Relaxed structures from a DFT study of Si on Sb's site at the coherent twin boundary on (111) in GaSb (F-43m)

They can include metastable forms and reference structures, such as a clean host or a free molecule. Learned potentials proposed many of the starting structures, and made any amorphous part.

A guest at one site (Ga120Sb119Si, charge -1), relaxed in r2SCAN:
240
Lattice="13.009 -7.5107 0 0 15.0215 0 0 0 35.4334" pbc="T T T"
Ga 6.506 -3.755 -0.001
Ga 10.845 -3.757 0.007
Ga 0.002 0 0.003
Ga 4.336 0 0.003
Ga 8.674 0 -0.001
Ga 2.169 3.754 0.003
Ga 6.502 3.753 0.007
Ga 10.841 3.755 -0.001
Ga 0.001 7.511 -0.001
Ga 4.337 7.511 -0.001
Ga 8.673 7.51 -0.001
Ga 2.169 11.27 0.007
Sb 6.506 -3.755 2.652
Sb 10.85 -3.761 2.662
Sb 0.003 0.001 2.655
Sb 4.334 0.002 2.655
Sb 8.673 -0.001 2.652
Sb 2.169 3.752 2.655
Sb 6.496 3.75 2.662
Sb 10.84 3.756 2.652
Sb 0.001 7.511 2.652
Sb 4.336 7.511 2.652
Sb 8.673 7.51 2.652
Sb 2.169 11.276 2.662
Ga 8.675 -5.007 3.539
Ga 6.503 -1.25 3.541
Ga 10.843 -1.253 3.539
Ga 8.672 2.503 3.54
Ga 2.169 6.257 3.541
Ga 6.504 6.258 3.539
Ga 10.844 6.26 3.541
Ga 0.002 10.016 3.539
Ga 4.337 10.016 3.539
Ga 2.169 -1.241 3.565
Ga 0.01 2.498 3.566
Ga 4.328 2.499 3.566
Sb 8.678 -5.01 6.189
Sb 10.846 -1.255 6.189
Sb 2.168 -1.209 6.215
Sb 6.5 -1.249 6.189
Sb 0.037 2.482 6.215
Sb 4.299 2.482 6.215
Sb 8.668 2.501 6.189
Sb 2.169 6.253 6.189
Sb 6.5 6.256 6.189
Sb 10.846 6.262 6.189
Sb 0 10.02 6.189
Sb 4.336 10.02 6.189
Ga 10.855 -6.252 7.081
Ga 4.325 -2.495 7.081
Ga 8.671 -2.502 7.07
Ga 6.492 1.259 7.081
Ga 10.842 1.252 7.072
Ga 0.002 4.993 7.081
Ga 4.336 4.993 7.081
Ga 8.676 5.009 7.069
Ga 2.169 8.76 7.069
Ga 6.505 8.763 7.071
Ga 0.013 12.526 7.081
Ga 2.169 1.252 7.297
Sb 10.891 -6.247 9.749
Sb 4.299 -2.467 9.749
Sb 8.674 -2.505 9.741
Si 2.168 1.252 9.74
Sb 6.454 1.264 9.749
Sb 10.841 1.251 9.742
Sb 0.014 4.957 9.749
Sb 4.321 4.957 9.749
Sb 8.669 5.005 9.74
Sb 2.168 8.765 9.741
Sb 6.504 8.762 9.742
Sb 0.035 12.555 9.75
Ga 2.167 -1.037 10.547
Ga 0.185 2.395 10.548
Ga 4.149 2.396 10.548
Ga 8.697 -5.018 10.612
Ga 10.861 -1.269 10.612
Ga 6.496 -1.249 10.604
Ga 8.647 2.492 10.612
Ga 6.481 6.242 10.612
Ga 2.166 6.25 10.604
Ga 10.846 6.262 10.604
Ga 0.002 10.041 10.611
Ga 4.332 10.04 10.612
Sb 2.168 -1.236 13.222
Sb 0.014 2.496 13.222
Sb 4.323 2.496 13.222
Sb 8.676 -5.007 13.267
Sb 10.843 -1.254 13.267
Sb 6.496 -1.247 13.264
Sb 8.669 2.503 13.267
Sb 2.168 6.249 13.264
Sb 6.503 6.256 13.267
Sb 10.849 6.264 13.264
Sb 0.001 10.018 13.267
Sb 4.335 10.018 13.267
Ga 6.506 -3.751 14.144
Ga 10.861 -3.768 14.129
Ga 0.015 0.009 14.143
Ga 4.32 0.009 14.143
Ga 8.669 -0.004 14.144
Ga 2.168 3.737 14.143
Ga 6.483 3.743 14.129
Ga 10.839 3.76 14.144
Ga 0.004 7.51 14.144
Ga 4.331 7.51 14.143
Ga 8.675 7.507 14.144
Ga 2.167 11.291 14.128
Sb 6.505 -3.755 16.804
Sb 10.847 -3.759 16.793
Sb 0.001 0.001 16.803
Sb 4.335 0.001 16.803
Sb 8.672 -0.001 16.804
Sb 2.168 3.754 16.803
Sb 6.499 3.752 16.793
Sb 10.84 3.756 16.804
Sb 0 7.511 16.804
Sb 4.336 7.511 16.804
Sb 8.673 7.51 16.804
Sb 2.168 11.273 16.793
Ga 10.842 -6.26 17.688
Ga 4.335 -2.502 17.688
Ga 8.677 -2.507 17.683
Ga 2.167 1.251 17.691
Ga 6.502 1.251 17.688
Ga 10.84 1.251 17.688
Ga 0.001 5.005 17.688
Ga 4.334 5.005 17.688
Ga 8.667 5.004 17.683
Ga 2.168 8.768 17.683
Ga 6.504 8.762 17.688
Ga 0 12.52 17.688
Sb 10.841 -6.259 20.347
Sb 4.336 -2.504 20.347
Sb 8.674 -2.505 20.344
Sb 6.505 1.252 20.347
Sb 10.841 1.252 20.348
Sb 0 5.007 20.347
Sb 4.336 5.007 20.347
Sb 8.671 5.006 20.344
Sb 2.168 8.764 20.344
Sb 6.504 8.762 20.348
Sb 0 12.517 20.347
Sb 2.168 1.252 20.35
Ga 8.672 -5.008 21.234
Ga 2.167 -1.253 21.235
Ga 6.505 -1.253 21.231
Ga 10.84 -1.253 21.234
Ga -0.001 2.503 21.235
Ga 4.336 2.503 21.235
Ga 8.672 2.503 21.234
Ga 2.167 6.26 21.231
Ga 6.504 6.258 21.234
Ga 10.839 6.258 21.231
Ga 0 10.014 21.234
Ga 4.335 10.014 21.234
Sb 8.673 -5.007 23.891
Sb 2.168 -1.252 23.891
Sb 6.505 -1.252 23.889
Sb 10.841 -1.252 23.891
Sb 0 2.504 23.891
Sb 4.337 2.503 23.891
Sb 8.673 2.503 23.891
Sb 2.168 6.259 23.889
Sb 6.505 6.259 23.891
Sb 10.84 6.258 23.889
Sb 0 10.014 23.891
Sb 4.336 10.014 23.891
Ga 6.504 -3.756 24.782
Ga 10.84 -3.756 24.783
Ga 4.336 -0.001 24.782
Ga 8.672 -0.001 24.782
Ga 2.168 3.756 24.782
Ga 6.504 3.755 24.783
Ga 10.84 3.755 24.782
Ga 0 7.51 24.782
Ga 4.336 7.51 24.782
Ga 8.672 7.51 24.782
Ga 2.168 11.265 24.783
Ga -0.001 15.02 24.782
Sb 6.505 -3.755 27.457
Sb 10.842 -3.755 27.457
Sb 0 0 27.457
Sb 4.338 0 27.457
Sb 8.673 0 27.457
Sb 2.169 3.756 27.457
Sb 6.505 3.755 27.457
Sb 10.842 3.755 27.457
Sb 0.001 7.511 27.457
Sb 4.337 7.511 27.457
Sb 8.673 7.511 27.457
Sb 2.169 11.266 27.457
Ga 8.674 -5.007 28.349
Ga 2.17 -1.251 28.348
Ga 10.842 -1.252 28.349
Ga 0.001 2.504 28.348
Ga 4.338 2.504 28.349
Ga 8.674 2.504 28.349
Ga 6.506 6.259 28.349
Ga 0.001 10.015 28.349
Ga 4.338 10.015 28.349
Ga 6.506 -1.252 28.35
Ga 2.17 6.26 28.35
Ga 10.842 6.259 28.35
Sb 8.673 -5.008 31.001
Sb 2.168 -1.252 31.001
Sb 6.505 -1.253 31.003
Sb 10.841 -1.253 31.001
Sb 0 2.503 31.001
Sb 4.336 2.503 31.001
Sb 8.672 2.503 31.002
Sb 2.168 6.259 31.003
Sb 6.504 6.258 31.001
Sb 10.84 6.258 31.003
Sb 0 10.014 31.001
Sb 4.336 10.014 31.001
Ga 10.842 -6.259 31.891
Ga 4.337 -2.504 31.891
Ga 8.675 -2.504 31.892
Ga 2.169 1.252 31.89
Ga 6.505 1.252 31.891
Ga 10.842 1.252 31.889
Ga 0.001 5.007 31.891
Ga 4.337 5.007 31.891
Ga 8.672 5.006 31.892
Ga 2.169 8.764 31.892
Ga 6.505 8.762 31.889
Ga 0.001 12.518 31.891
Sb 10.842 -6.26 34.545
Sb 4.336 -2.503 34.545
Sb 8.676 -2.506 34.547
Sb 2.169 1.251 34.544
Sb 6.504 1.251 34.545
Sb 10.841 1.251 34.543
Sb 0.001 5.006 34.545
Sb 4.336 5.006 34.545
Sb 8.67 5.005 34.547
Sb 2.168 8.766 34.547
Sb 6.505 8.762 34.543
Sb 0 12.518 34.545

A guest at one site (Ga120Sb119Si, charge -1), relaxed in r2SCAN:
240
Lattice="13.009 -7.5107 0 0 15.0215 0 0 0 35.4334" pbc="T T T"
Ga 6.504 -3.754 0
Ga 10.842 -3.755 0
Ga 0.003 0.002 0.002
Ga 4.337 0.012 0.027
Ga 8.67 0.002 0.002
Ga 2.178 3.75 0.027
Ga 6.495 3.75 0.027
Ga 10.841 3.756 0
Ga 0.001 7.51 0
Ga 4.337 7.508 0.002
Ga 8.673 7.51 0
Ga 2.169 11.267 0
Sb 6.504 -3.752 2.651
Sb 10.844 -3.756 2.651
Sb 0.01 0.006 2.653
Sb 4.337 0.045 2.68
Sb 8.663 0.006 2.653
Sb 2.207 3.733 2.68
Sb 6.466 3.733 2.679
Sb 10.838 3.755 2.651
Sb 0.002 7.509 2.651
Sb 4.337 7.499 2.653
Sb 8.671 7.509 2.651
Sb 2.169 11.269 2.651
Ga 8.674 -5.007 3.53
Ga 2.186 -1.247 3.538
Ga 6.489 -1.247 3.538
Ga 10.834 -1.247 3.525
Ga 0.013 2.516 3.538
Ga 8.661 2.516 3.538
Ga 2.165 6.243 3.538
Ga 6.51 6.243 3.538
Ga 10.849 6.264 3.525
Ga 0.001 10.015 3.53
Ga 4.337 10.006 3.525
Ga 4.337 2.504 3.759
Sb 8.673 -5.007 6.183
Sb 10.839 -1.251 6.177
Sb 2.181 -1.202 6.187
Sb 6.492 -1.202 6.187
Sb 0.05 2.489 6.187
Si 4.336 2.503 6.182
Sb 8.623 2.489 6.187
Sb 2.206 6.223 6.187
Sb 6.467 6.223 6.187
Sb 10.843 6.26 6.177
Sb 0 10.014 6.183
Sb 4.336 10.013 6.177
Ga 4.337 -2.494 7.038
Ga 2.353 1.358 6.985
Ga 6.321 1.359 6.985
Ga 4.337 4.795 6.985
Ga 0.009 5.003 7.038
Ga 8.666 5.003 7.038
Ga 10.866 -6.249 7.052
Ga 8.654 -2.487 7.052
Ga 10.817 1.261 7.052
Ga 2.173 8.738 7.052
Ga 6.501 8.738 7.051
Ga 0.021 12.535 7.052
Sb 10.846 -6.257 9.728
Sb 4.336 -2.503 9.719
Sb 8.667 -2.5 9.728
Sb 2.187 1.262 9.685
Sb 6.485 1.263 9.685
Sb 10.834 1.254 9.728
Sb 0 5.006 9.719
Sb 4.336 4.985 9.685
Sb 8.672 5.007 9.719
Sb 2.169 8.756 9.729
Sb 6.503 8.756 9.728
Sb 0.005 12.522 9.728
Ga 8.671 -5.008 10.608
Ga 10.842 -1.254 10.608
Ga 2.173 -1.232 10.597
Ga 6.497 -1.232 10.597
Ga 0.02 2.498 10.597
Ga 4.335 2.503 10.625
Ga 8.651 2.498 10.597
Ga 2.182 6.243 10.597
Ga 6.489 6.243 10.597
Ga 10.838 6.257 10.608
Ga -0.001 10.014 10.608
Ga 4.335 10.016 10.608
Sb 8.673 -5.007 13.265
Sb 10.841 -1.252 13.265
Sb 2.171 -1.247 13.258
Sb 6.503 -1.247 13.258
Sb 0.006 2.503 13.258
Sb 4.337 2.504 13.277
Sb 8.668 2.503 13.258
Sb 2.172 6.255 13.258
Sb 6.502 6.255 13.258
Sb 10.841 6.259 13.265
Sb 0 10.014 13.265
Sb 4.337 10.014 13.265
Ga 6.504 -3.751 14.144
Ga 10.845 -3.758 14.144
Ga 0.002 0.001 14.147
Ga 8.67 0.001 14.147
Ga 10.836 3.753 14.144
Ga 0.004 7.508 14.144
Ga 4.336 7.508 14.147
Ga 8.668 7.508 14.144
Ga 2.168 11.271 14.145
Ga 4.336 0.001 14.154
Ga 2.169 3.755 14.154
Ga 6.503 3.755 14.154
Sb 6.504 -3.754 16.805
Sb 10.842 -3.756 16.805
Sb 0 0 16.807
Sb 4.336 -0.002 16.812
Sb 8.672 0 16.807
Sb 2.167 3.756 16.812
Sb 6.506 3.756 16.812
Sb 10.84 3.755 16.805
Sb 0.001 7.51 16.805
Sb 4.336 7.51 16.807
Sb 8.672 7.51 16.805
Sb 2.168 11.267 16.805
Ga 10.84 -6.26 17.692
Ga 8.673 -2.504 17.692
Ga 2.167 1.251 17.696
Ga 6.504 1.251 17.696
Ga 10.841 1.251 17.692
Ga -0.001 5.007 17.696
Ga 4.336 5.007 17.696
Ga 8.673 5.007 17.696
Ga 2.168 8.763 17.692
Ga 6.504 8.763 17.692
Ga -0.001 12.517 17.692
Ga 4.336 12.517 17.696
Sb 10.841 -6.259 20.351
Sb 4.336 -2.504 20.355
Sb 8.673 -2.504 20.351
Sb 2.168 1.252 20.354
Sb 6.505 1.252 20.354
Sb 10.841 1.252 20.351
Sb -0.001 5.008 20.355
Sb 4.336 5.008 20.354
Sb 8.674 5.008 20.354
Sb 2.168 8.763 20.351
Sb 6.505 8.763 20.351
Sb 0 12.518 20.351
Ga 8.672 -5.007 21.239
Ga 2.167 -1.253 21.24
Ga 6.505 -1.253 21.24
Ga 10.84 -1.252 21.241
Ga -0.001 2.503 21.24
Ga 4.336 2.503 21.24
Ga 8.673 2.503 21.24
Ga 2.168 6.259 21.24
Ga 6.504 6.259 21.24
Ga 10.841 6.259 21.241
Ga 0 10.014 21.239
Ga 4.336 10.013 21.241
Sb 8.673 -5.007 23.895
Sb 2.168 -1.252 23.896
Sb 6.505 -1.252 23.896
Sb 10.841 -1.251 23.896
Sb 0 2.503 23.896
Sb 4.337 2.504 23.896
Sb 8.673 2.503 23.896
Sb 2.169 6.26 23.896
Sb 6.505 6.26 23.896
Sb 10.842 6.259 23.896
Sb 0 10.015 23.895
Sb 4.337 10.014 23.896
Ga 6.504 -3.756 24.788
Ga 10.841 -3.755 24.788
Ga 0 0 24.79
Ga 4.336 0 24.788
Ga 8.673 0 24.79
Ga 2.168 3.755 24.788
Ga 6.505 3.755 24.788
Ga 10.841 3.755 24.788
Ga 0 7.511 24.788
Ga 4.336 7.511 24.79
Ga 8.673 7.511 24.788
Ga 2.168 11.266 24.788
Sb 6.505 -3.755 27.461
Sb 10.842 -3.755 27.461
Sb 0 0 27.463
Sb 4.337 0.001 27.461
Sb 8.674 0 27.463
Sb 2.169 3.756 27.461
Sb 6.505 3.756 27.461
Sb 10.841 3.756 27.461
Sb 0.001 7.511 27.461
Sb 4.337 7.512 27.463
Sb 8.673 7.511 27.461
Sb 2.169 11.267 27.461
Ga 8.674 -5.006 28.354
Ga 2.17 -1.251 28.355
Ga 6.505 -1.251 28.355
Ga 10.843 -1.252 28.356
Ga 0.002 2.505 28.355
Ga 4.338 2.505 28.353
Ga 8.674 2.505 28.355
Ga 2.169 6.26 28.355
Ga 6.506 6.26 28.355
Ga 10.841 6.259 28.356
Ga 0.001 10.015 28.354
Ga 4.338 10.017 28.357
Sb 8.672 -5.007 31.005
Sb 2.168 -1.251 31.006
Sb 6.504 -1.251 31.006
Sb 10.844 -1.253 31.008
Sb 0.001 2.504 31.006
Sb 4.336 2.504 31.004
Sb 8.671 2.504 31.006
Sb 2.169 6.258 31.006
Sb 6.504 6.258 31.006
Sb 10.838 6.257 31.008
Sb 0 10.015 31.005
Sb 4.336 10.018 31.008
Ga 10.841 -6.259 31.893
Ga 4.337 -2.499 31.902
Ga 8.673 -2.503 31.893
Ga 2.17 1.253 31.897
Ga 6.504 1.253 31.897
Ga 10.841 1.252 31.893
Ga 0.004 5.006 31.902
Ga 4.337 5.006 31.897
Ga 8.669 5.006 31.902
Ga 2.169 8.763 31.893
Ga 6.504 8.763 31.893
Ga 0 12.519 31.893
Sb 10.841 -6.26 34.546
Sb 8.673 -2.502 34.546
Sb 2.171 1.254 34.549
Sb 6.501 1.254 34.549
Sb 10.84 1.251 34.545
Sb 4.336 5.004 34.549
Sb 2.169 8.763 34.546
Sb 6.503 8.763 34.546
Sb 0 12.519 34.546
Sb 4.336 -2.493 34.557
Sb 0.009 5.002 34.557
Sb 8.664 5.002 34.556

A guest at one site (Ga120Sb119Si, charge -1), relaxed in r2SCAN:
240
Lattice="13.009 -7.5107 0 0 15.0215 0 0 0 35.4334" pbc="T T T"
Ga 6.506 -3.754 -0.003
Ga 10.843 -3.756 -0.003
Ga 0.001 0 -0.003
Ga 8.674 0 -0.003
Ga 10.841 3.755 -0.003
Ga 0.002 7.51 -0.003
Ga 4.338 7.51 -0.003
Ga 8.673 7.51 -0.003
Ga 2.169 11.267 -0.003
Sb 4.337 0 2.65
Sb 2.169 3.755 2.65
Sb 6.505 3.755 2.65
Sb 6.505 -3.753 2.652
Sb 10.844 -3.757 2.652
Sb 0.001 0 2.651
Sb 8.673 0 2.651
Sb 10.839 3.754 2.652
Sb 0.003 7.509 2.652
Sb 4.337 7.51 2.651
Sb 8.671 7.509 2.652
Sb 2.169 11.268 2.652
Ga 8.674 -5.007 3.538
Ga 10.843 -1.252 3.539
Ga 2.17 -1.249 3.544
Ga 6.505 -1.249 3.544
Ga 0.004 2.503 3.544
Ga 4.337 2.503 3.54
Ga 8.671 2.503 3.544
Ga 2.172 6.257 3.544
Ga 6.503 6.257 3.544
Ga 10.841 6.259 3.539
Ga 0.001 10.014 3.538
Ga 4.337 10.015 3.539
Sb 8.673 -5.007 6.189
Sb 10.842 -1.253 6.189
Sb 2.17 -1.245 6.196
Sb 6.503 -1.245 6.196
Sb 0.007 2.501 6.196
Sb 4.337 2.503 6.188
Sb 8.666 2.501 6.196
Sb 2.174 6.254 6.196
Sb 6.5 6.254 6.196
Sb 10.84 6.258 6.189
Sb 0 10.014 6.189
Sb 4.337 10.015 6.189
Ga 10.844 -6.258 7.081
Ga 4.337 -2.503 7.086
Ga 8.672 -2.502 7.081
Ga 2.178 1.257 7.107
Ga 6.496 1.257 7.106
Ga 10.84 1.252 7.081
Ga 0.002 5.007 7.086
Ga 4.337 4.997 7.107
Ga 8.673 5.007 7.086
Ga 2.17 8.761 7.081
Ga 6.505 8.761 7.081
Ga 0.002 12.519 7.081
Sb 10.844 -6.26 9.749
Sb 8.671 -2.502 9.749
Sb 10.838 1.251 9.749
Sb 2.17 8.759 9.749
Sb 6.503 8.76 9.749
Sb 0.001 12.52 9.749
Sb 4.336 -2.493 9.754
Sb 2.205 1.273 9.776
Sb 6.467 1.273 9.775
Sb 0.01 5.001 9.754
Sb 4.336 4.963 9.775
Sb 8.663 5.001 9.754
Ga 10.847 -1.257 10.63
Ga 2.162 -1.236 10.641
Ga 6.509 -1.236 10.641
Ga 0.011 2.49 10.641
Ga 8.66 2.49 10.641
Ga 2.185 6.254 10.641
Ga 6.486 6.255 10.641
Ga 10.833 6.254 10.63
Ga -0.001 10.013 10.631
Ga 4.335 10.022 10.63
Ga 8.672 10.013 10.631
Ga 4.336 2.502 10.852
Sb 8.673 -5.007 13.282
Sb 10.842 -1.253 13.281
Sb 2.204 -1.216 13.289
Sb 6.468 -1.216 13.289
Sb 0.05 2.516 13.289
Si 4.337 2.504 13.276
Sb 8.623 2.516 13.289
Sb 2.182 6.209 13.289
Sb 6.491 6.209 13.289
Sb 10.839 6.258 13.281
Sb 0 10.014 13.282
Sb 4.336 10.016 13.281
Ga 10.865 -3.766 14.147
Ga 6.5 -3.73 14.147
Ga 0.008 0.004 14.14
Ga 8.664 0.004 14.14
Ga 4.336 0.213 14.079
Ga 2.353 3.647 14.079
Ga 6.319 3.648 14.079
Ga 10.816 3.745 14.147
Ga 0.02 7.494 14.147
Ga 4.336 7.501 14.14
Ga 8.651 7.494 14.147
Ga 2.171 11.292 14.147
Sb 6.503 -3.753 16.806
Sb 10.844 -3.756 16.806
Sb 0.008 0.005 16.803
Sb 4.336 0.016 16.758
Sb 8.664 0.005 16.803
Sb 2.182 3.747 16.758
Sb 6.491 3.747 16.758
Sb 10.838 3.754 16.806
Sb 0.002 7.508 16.806
Sb 4.336 7.501 16.803
Sb 8.671 7.508 16.805
Sb 2.17 11.269 16.806
Ga 4.336 -2.479 17.667
Ga 8.674 -2.5 17.683
Ga 10.837 1.247 17.683
Ga 2.183 1.26 17.681
Ga 6.488 1.26 17.681
Ga 0.021 4.994 17.667
Ga 4.336 4.988 17.681
Ga 8.651 4.994 17.667
Ga 13.007 5.011 17.683
Ga 2.172 8.761 17.683
Ga 6.499 8.761 17.683
Ga 10.843 8.758 17.683
Sb 10.841 -6.26 20.343
Sb 4.336 -2.497 20.332
Sb 8.673 -2.504 20.343
Sb 2.169 1.252 20.341
Sb 6.503 1.252 20.341
Sb 10.841 1.251 20.344
Sb 0.006 5.003 20.332
Sb 4.336 5.005 20.341
Sb 8.666 5.003 20.332
Sb 2.169 8.762 20.343
Sb 6.504 8.762 20.343
Sb -0.001 12.518 20.343
Ga 8.672 -5.008 21.227
Ga 2.168 -1.25 21.226
Ga 6.503 -1.25 21.226
Ga 10.846 -1.256 21.222
Ga 0.002 2.503 21.226
Ga 4.336 2.503 21.23
Ga 8.67 2.503 21.226
Ga 2.169 6.256 21.226
Ga 6.502 6.256 21.226
Ga 10.835 6.255 21.222
Ga -0.001 10.014 21.227
Ga 4.336 10.02 21.221
Sb 8.673 -5.007 23.885
Sb 2.169 -1.252 23.884
Sb 6.504 -1.252 23.884
Sb 10.843 -1.253 23.882
Sb 0 2.504 23.884
Sb 4.336 2.503 23.887
Sb 8.673 2.504 23.884
Sb 2.168 6.259 23.884
Sb 6.505 6.259 23.884
Sb 10.839 6.258 23.882
Sb 0 10.014 23.885
Sb 4.336 10.016 23.881
Ga 6.504 -3.756 24.776
Ga 10.841 -3.756 24.776
Ga 4.336 -0.001 24.776
Ga 8.673 -0.001 24.773
Ga 2.168 3.755 24.776
Ga 6.504 3.755 24.777
Ga 10.84 3.755 24.776
Ga 0 7.51 24.775
Ga 4.336 7.512 24.773
Ga 8.672 7.51 24.775
Ga 13.007 7.509 24.773
Ga 2.168 11.266 24.775
Sb 0 0 27.45
Sb 8.674 0 27.45
Sb 4.337 7.511 27.45
Sb 6.505 -3.756 27.452
Sb 10.842 -3.755 27.452
Sb 4.337 0 27.452
Sb 2.169 3.756 27.452
Sb 6.506 3.756 27.452
Sb 10.842 3.756 27.452
Sb 0.001 7.511 27.452
Sb 8.674 7.511 27.452
Sb 2.169 11.266 27.452
Ga 8.674 -5.007 28.343
Ga 2.169 -1.251 28.342
Ga 6.507 -1.251 28.342
Ga 10.842 -1.251 28.343
Ga 0.001 2.503 28.343
Ga 4.338 2.504 28.343
Ga 8.675 2.503 28.342
Ga 2.17 6.26 28.342
Ga 6.506 6.26 28.343
Ga 10.842 6.259 28.343
Ga 0.002 10.015 28.343
Ga 4.338 10.015 28.343
Sb 8.673 -5.008 30.997
Sb 2.168 -1.252 30.997
Sb 6.505 -1.252 30.997
Sb 10.841 -1.252 30.997
Sb 0 2.503 30.997
Sb 4.337 2.503 30.997
Sb 8.673 2.503 30.997
Sb 2.169 6.259 30.997
Sb 6.505 6.259 30.997
Sb 10.841 6.259 30.997
Sb 0 10.014 30.997
Sb 4.337 10.014 30.997
Ga 10.842 -6.259 31.885
Ga 4.337 -2.504 31.884
Ga 8.674 -2.504 31.885
Ga 2.169 1.252 31.884
Ga 6.506 1.252 31.884
Ga 10.842 1.251 31.885
Ga 0.001 5.007 31.884
Ga 4.337 5.007 31.884
Ga 8.674 5.007 31.884
Ga 2.169 8.763 31.885
Ga 6.505 8.763 31.885
Ga 0.001 12.518 31.885
Sb 10.841 -6.26 34.541
Sb 4.337 -2.504 34.54
Sb 8.674 -2.504 34.541
Sb 2.169 1.251 34.54
Sb 6.505 1.251 34.54
Sb 10.842 1.251 34.541
Sb 0.001 5.007 34.54
Sb 4.337 5.007 34.54
Sb 8.673 5.007 34.54
Sb 2.169 8.763 34.541
Sb 6.505 8.763 34.541
Sb 0 12.517 34.541
Ga 4.338 0 35.429
Ga 2.169 3.755 35.429
Ga 6.506 3.755 35.429
